Relaxed structures: P-3m1 SnSe2(0001) on P-6c2 BaTiSi3O9(0001)

6 cells of SnSe2(0001) on 2 of BaTiSi3O9(0001), with [1-100] along [11-20]; the film is strained by −0.2% and −0.2% in the plane and +0.4% along its normal. The learned potential PET-MAD placed the film on the substrate, for up to three pairs of terminations. DFT then relaxed up to 6 Å on each side of the interface, with the rest of the substrate held and the rest of the film rigid, and the same atoms of each slab alone.

The interface (8 Ba, 72 O, 48 Se, 24 Si, 24 Sn and 8 Ti atoms), relaxed in r2SCAN+rVV10:
184
Lattice="6.6303 0 0 0 11.4841 0 0 0 57.6" pbc="T T F"
O 3.554 8.343 7.295
O 2.045 10.373 7.33
O 0.814 4.383 7.363
O 0.05 8.93 7.551
O 4.035 0.844 7.716
O 5.469 6.7 7.702
O 1.56 1.617 7.786
O 3.432 3.437 7.833
Si 1.844 8.667 7.826
Si 5.13 8.36 7.885
O 1.502 6.851 7.951
Si 2.491 0.216 8.096
Si 1.742 3.242 8.107
Si 0.216 5.853 8.079
Si 4.442 2.274 8.285
O 5.651 2.464 9.226
O 2.113 8.742 9.447
O 4.833 9.119 9.358
O 6.265 5.265 9.488
O 1.713 3.599 9.661
O 2.567 11.393 9.668
Ba 3.454 5.965 10.096
Ti 3.322 9.61 10.548
Ba 0.005 11.218 10.482
Ti 0.069 3.872 10.698
O 5.024 3.901 11.634
O 0.674 2.356 11.701
O 0.936 5.13 11.73
O 4.02 8.14 11.669
O 1.758 9.71 11.747
O 4.236 10.914 11.675
Si 3.813 0.252 13.007
O 2.268 0.796 13.007
O 4.807 1.566 13.007
Si 1.627 2.313 13.007
Si 4.505 3.176 13.007
O 2.871 3.38 13.007
Si 0.498 5.994 13.007
O 5.583 6.538 13.007
O 1.492 7.308 13.007
Si 4.942 8.056 13.007
Si 1.19 8.918 13.007
O 6.186 9.122 13.007
O 0.747 2.409 14.349
O 5.028 3.89 14.349
O 0.855 5.185 14.349
O 4.062 8.151 14.349
O 1.713 9.633 14.349
O 4.171 10.927 14.349
Ba 0 0 15.453
Ti 0 3.828 15.453
Ba 3.315 5.742 15.453
Ti 3.315 9.57 15.453
O 5.883 2.409 16.557
O 1.603 3.89 16.557
O 5.775 5.185 16.557
O 2.568 8.151 16.557
O 4.918 9.633 16.557
O 2.46 10.927 16.557
Si 2.817 0.252 17.899
O 4.362 0.796 17.899
O 1.823 1.566 17.899
Si 5.003 2.313 17.899
Si 2.125 3.176 17.899
O 3.76 3.38 17.899
Si 6.132 5.994 17.899
O 1.047 6.538 17.899
O 5.138 7.308 17.899
Si 1.688 8.056 17.899
Si 5.44 8.918 17.899
O 0.445 9.122 17.899
O 5.883 2.409 19.241
O 1.603 3.89 19.241
O 5.775 5.185 19.241
O 2.568 8.151 19.241
O 4.918 9.633 19.241
O 2.46 10.927 19.241
Ba 0 0 20.345
Ti 0 3.828 20.345
Ba 3.315 5.742 20.345
Ti 3.315 9.57 20.345
O 0.752 2.326 21.323
O 4.067 8.084 21.392
O 5.114 3.943 21.512
O 0.922 5.126 21.493
O 1.738 9.662 21.474
O 4.158 10.869 21.556
O 2.855 3.366 22.535
Si 1.592 2.349 22.695
O 1.524 7.334 22.741
Si 4.99 7.951 22.688
O 6.154 9.089 22.68
Si 3.813 0.312 22.822
O 2.263 0.825 22.841
O 4.817 1.598 22.751
Si 4.457 3.203 22.772
Si 0.606 5.962 22.834
O 5.67 6.477 22.76
Si 1.143 8.917 22.761
O 0.688 2.571 23.974
O 4.121 8.061 24.055
O 4.754 3.853 24.21
O 0.996 5.256 24.217
O 1.574 9.602 24.174
O 4.172 11.113 24.274
Ti 3.315 9.526 24.866
Ba 6.612 0.58 25.347
Ti 6.354 4.075 25.267
Ba 3.389 5.886 25.508
O 5.661 5.385 26.184
O 6.491 2.759 26.441
O 3.309 9.17 26.484
Se 1.357 1.318 28.538
Se 4.587 3.283 28.497
Se 1.357 5.212 28.509
Se 4.667 10.968 28.536
Se 4.615 7.152 28.558
Se 1.256 9.023 28.568
Sn 5.713 5.212 30.033
Sn 5.732 1.364 30.092
Sn 2.48 3.311 30.121
Sn 2.425 7.11 30.134
Sn 2.408 10.959 30.126
Sn 5.764 9.053 30.165
Se 0.223 3.309 31.605
Se 3.546 1.379 31.701
Se 3.563 5.225 31.709
Se 0.207 7.073 31.68
Se 3.525 9.063 31.687
Se 0.215 10.975 31.727
Se 1.333 1.386 34.755
Se 4.649 3.3 34.755
Se 1.333 5.214 34.755
Se 4.649 7.128 34.755
Se 1.333 9.043 34.755
Se 4.649 10.957 34.755
Sn 5.752 1.388 36.334
Sn 2.437 3.302 36.334
Sn 5.752 5.216 36.334
Sn 2.437 7.13 36.334
Sn 5.752 9.044 36.334
Sn 2.437 10.958 36.334
Se 3.541 1.385 37.912
Se 0.225 3.299 37.912
Se 3.541 5.213 37.912
Se 0.225 7.127 37.912
Se 3.541 9.041 37.912
Se 0.225 10.955 37.912
Se 1.333 1.386 40.998
Se 4.649 3.3 40.998
Se 1.333 5.214 40.998
Se 4.649 7.128 40.998
Se 1.333 9.043 40.998
Se 4.649 10.957 40.998
Sn 5.752 1.388 42.577
Sn 2.437 3.302 42.577
Sn 5.752 5.216 42.577
Sn 2.437 7.13 42.577
Sn 5.752 9.044 42.577
Sn 2.437 10.958 42.577
Se 3.541 1.385 44.155
Se 0.225 3.299 44.155
Se 3.541 5.213 44.155
Se 0.225 7.127 44.155
Se 3.541 9.041 44.155
Se 0.225 10.955 44.155
Se 1.342 1.4 47.193
Se 4.657 3.314 47.193
Se 1.342 5.228 47.193
Se 4.657 7.142 47.193
Se 1.342 9.056 47.193
Se 4.657 10.97 47.193
Sn 5.762 1.4 48.769
Sn 2.447 3.314 48.769
Sn 5.762 5.228 48.769
Sn 2.447 7.142 48.769
Sn 5.762 9.056 48.769
Sn 2.447 10.97 48.769
Se 3.55 1.399 50.337
Se 0.234 3.313 50.337
Se 3.55 5.227 50.337
Se 0.234 7.141 50.337
Se 3.55 9.056 50.337
Se 0.234 10.97 50.337

The strained slab of P-3m1 SnSe2(0001) alone (48 Se and 24 Sn atoms), relaxed in r2SCAN+rVV10:
72
Lattice="6.6303 0 0 0 11.4841 0 0 0 35.84" pbc="T T F"
Se 1.333 1.369 7.04
Se 4.649 3.283 7.039
Se 1.333 5.197 7.04
Se 4.648 7.111 7.039
Se 1.333 9.025 7.039
Se 4.649 10.939 7.039
Sn 5.755 1.368 8.608
Sn 2.439 3.282 8.608
Sn 5.754 5.196 8.608
Sn 2.439 7.11 8.608
Sn 5.755 9.024 8.608
Sn 2.439 10.937 8.608
Se 3.543 1.368 10.184
Se 0.228 3.282 10.184
Se 3.543 5.196 10.184
Se 0.228 7.11 10.184
Se 3.543 9.024 10.184
Se 0.228 10.938 10.184
Se 1.329 1.368 13.219
Se 4.644 3.282 13.219
Se 1.329 5.196 13.219
Se 4.644 7.11 13.219
Se 1.329 9.024 13.219
Se 4.644 10.938 13.219
Sn 5.748 1.369 14.798
Sn 2.433 3.283 14.798
Sn 5.748 5.197 14.798
Sn 2.433 7.111 14.798
Sn 5.748 9.025 14.798
Sn 2.433 10.939 14.798
Se 3.536 1.366 16.375
Se 0.221 3.28 16.375
Se 3.536 5.194 16.375
Se 0.221 7.108 16.375
Se 3.536 9.022 16.375
Se 0.221 10.936 16.375
Se 1.329 1.368 19.462
Se 4.644 3.282 19.462
Se 1.329 5.196 19.462
Se 4.644 7.11 19.462
Se 1.329 9.024 19.462
Se 4.644 10.938 19.462
Sn 5.748 1.369 21.041
Sn 2.433 3.283 21.041
Sn 5.748 5.197 21.041
Sn 2.433 7.111 21.041
Sn 5.748 9.025 21.041
Sn 2.433 10.939 21.041
Se 3.536 1.366 22.619
Se 0.221 3.28 22.619
Se 3.536 5.194 22.619
Se 0.221 7.108 22.619
Se 3.536 9.022 22.619
Se 0.221 10.936 22.619
Se 1.338 1.381 25.656
Se 4.653 3.295 25.656
Se 1.338 5.209 25.656
Se 4.653 7.123 25.656
Se 1.338 9.037 25.656
Se 4.653 10.951 25.656
Sn 5.758 1.381 27.233
Sn 2.443 3.295 27.233
Sn 5.758 5.209 27.233
Sn 2.443 7.123 27.233
Sn 5.758 9.037 27.233
Sn 2.443 10.951 27.233
Se 3.545 1.381 28.801
Se 0.23 3.295 28.801
Se 3.545 5.209 28.801
Se 0.23 7.123 28.801
Se 3.545 9.037 28.801
Se 0.23 10.951 28.801

The interface (8 Ba, 72 O, 48 Se, 24 Si, 24 Sn and 8 Ti atoms), relaxed in r2SCAN+rVV10:
184
Lattice="6.6303 0 0 0 11.4841 0 0 0 56" pbc="T T F"
O 3.287 9.592 6.638
O 6.511 2.586 6.735
O 5.566 5.208 6.922
Ti 6.35 3.944 7.842
Ba 0.018 0.508 7.901
Ba 3.499 5.801 7.927
Ti 3.304 9.646 8.281
O 0.952 5.213 8.894
O 4.8 3.751 8.992
O 4.162 8.155 9.034
O 1.562 9.628 8.988
O 4.174 11.181 8.954
O 0.729 2.524 9.195
Si 0.567 5.941 10.27
O 5.629 6.492 10.303
O 1.503 7.313 10.346
Si 3.819 0.321 10.423
O 2.272 0.823 10.428
Si 4.982 7.986 10.431
Si 1.152 8.904 10.388
Si 1.607 2.352 10.496
Si 4.476 3.18 10.452
O 6.168 9.096 10.501
O 4.835 1.585 10.568
O 2.867 3.378 10.638
O 0.883 5.139 11.637
O 5.099 3.976 11.689
O 4.054 8.08 11.73
O 1.754 9.635 11.682
O 4.175 10.841 11.652
O 0.744 2.346 11.852
Ba 0 0 12.829
Ti 0 3.828 12.829
Ba 3.315 5.742 12.829
Ti 3.315 9.57 12.829
O 5.883 2.409 13.933
O 1.603 3.89 13.933
O 5.775 5.185 13.933
O 2.568 8.151 13.933
O 4.918 9.633 13.933
O 2.46 10.927 13.933
Si 2.817 0.252 15.275
O 4.362 0.796 15.275
O 1.823 1.566 15.275
Si 5.003 2.313 15.275
Si 2.125 3.176 15.275
O 3.76 3.38 15.275
Si 6.132 5.994 15.275
O 1.047 6.538 15.275
O 5.138 7.308 15.275
Si 1.688 8.056 15.275
Si 5.44 8.918 15.275
O 0.445 9.122 15.275
O 5.883 2.409 16.617
O 1.603 3.89 16.617
O 5.775 5.185 16.617
O 2.568 8.151 16.617
O 4.918 9.633 16.617
O 2.46 10.927 16.617
Ba 0 0 17.721
Ti 0 3.828 17.721
Ba 3.315 5.742 17.721
Ti 3.315 9.57 17.721
O 0.747 2.409 18.825
O 5.028 3.89 18.825
O 0.855 5.185 18.825
O 4.062 8.151 18.825
O 1.713 9.633 18.825
O 4.171 10.927 18.825
Si 3.813 0.252 20.167
O 2.268 0.796 20.167
O 4.807 1.566 20.167
Si 1.627 2.313 20.167
Si 4.505 3.176 20.167
O 2.871 3.38 20.167
Si 0.498 5.994 20.167
O 5.583 6.538 20.167
O 1.492 7.308 20.167
Si 4.942 8.056 20.167
Si 1.19 8.918 20.167
O 6.186 9.122 20.167
O 4.295 10.858 21.399
O 0.703 2.423 21.486
O 4.066 8.124 21.518
O 1.702 9.612 21.506
O 5.035 3.856 21.564
O 0.807 5.219 21.56
Ti 3.342 9.625 22.503
Ba 0.004 0.031 22.631
Ti 0.05 3.827 22.63
Ba 3.373 5.854 22.915
O 2.553 11.219 23.252
O 1.757 3.72 23.522
O 4.826 9.889 23.708
O 2.704 8.396 23.854
O 5.962 2.414 23.963
O 6.121 5.062 24.083
O 5.332 7.381 24.42
Si 2.822 0.108 24.783
O 0.343 9.411 24.847
Si 2.047 3.005 24.934
Si 5.403 8.966 24.872
O 1.804 1.388 24.955
Si 6.42 6.317 25.014
O 4.319 0.721 25.128
Si 4.91 2.241 25.143
O 3.679 3.287 25.102
O 1.233 7.012 25.192
Si 1.8 8.743 25.155
O 2.494 10.254 25.628
O 1.25 3.684 26.145
O 4.824 8.981 26.362
Se 5.605 6.251 27.327
Se 5.607 2.38 27.466
Se 2.428 4.613 27.59
Se 2.348 8.265 27.599
Se 5.676 10.379 27.694
Se 2.242 0.664 27.811
Sn 0.116 4.419 28.922
Sn 0.103 8.253 29.014
Sn 3.408 2.475 29.225
Sn 3.389 10.222 29.197
Sn 3.291 6.189 29.548
Sn 0.109 0.429 29.621
Se 1.12 2.594 30.74
Se 0.937 6.288 30.734
Se 4.533 8.186 30.664
Se 4.686 4.228 30.765
Se 4.352 0.565 30.944
Se 1.263 9.89 30.887
Se 2.216 0.408 33.88
Se 5.531 2.322 33.88
Se 2.216 4.236 33.88
Se 5.531 6.15 33.88
Se 2.216 8.064 33.88
Se 5.531 9.979 33.88
Sn 0.005 0.41 35.459
Sn 3.32 2.324 35.459
Sn 0.005 4.238 35.459
Sn 3.32 6.152 35.459
Sn 0.005 8.066 35.459
Sn 3.32 9.98 35.459
Se 4.423 0.407 37.037
Se 1.108 2.321 37.037
Se 4.423 4.235 37.037
Se 1.108 6.149 37.037
Se 4.423 8.063 37.037
Se 1.108 9.977 37.037
Se 2.216 0.408 40.123
Se 5.531 2.322 40.123
Se 2.216 4.236 40.123
Se 5.531 6.15 40.123
Se 2.216 8.064 40.123
Se 5.531 9.979 40.123
Sn 0.005 0.41 41.702
Sn 3.32 2.324 41.702
Sn 0.005 4.238 41.702
Sn 3.32 6.152 41.702
Sn 0.005 8.066 41.702
Sn 3.32 9.98 41.702
Se 4.423 0.407 43.28
Se 1.108 2.321 43.28
Se 4.423 4.235 43.28
Se 1.108 6.149 43.28
Se 4.423 8.063 43.28
Se 1.108 9.977 43.28
Se 2.225 0.422 46.318
Se 5.54 2.336 46.318
Se 2.225 4.25 46.318
Se 5.54 6.164 46.318
Se 2.225 8.078 46.318
Se 5.54 9.992 46.318
Sn 0.015 0.422 47.894
Sn 3.33 2.336 47.894
Sn 0.015 4.25 47.894
Sn 3.33 6.164 47.894
Sn 0.015 8.078 47.894
Sn 3.33 9.992 47.894
Se 4.433 0.421 49.462
Se 1.117 2.335 49.462
Se 4.433 4.249 49.462
Se 1.117 6.163 49.462
Se 4.433 8.078 49.462
Se 1.117 9.992 49.462
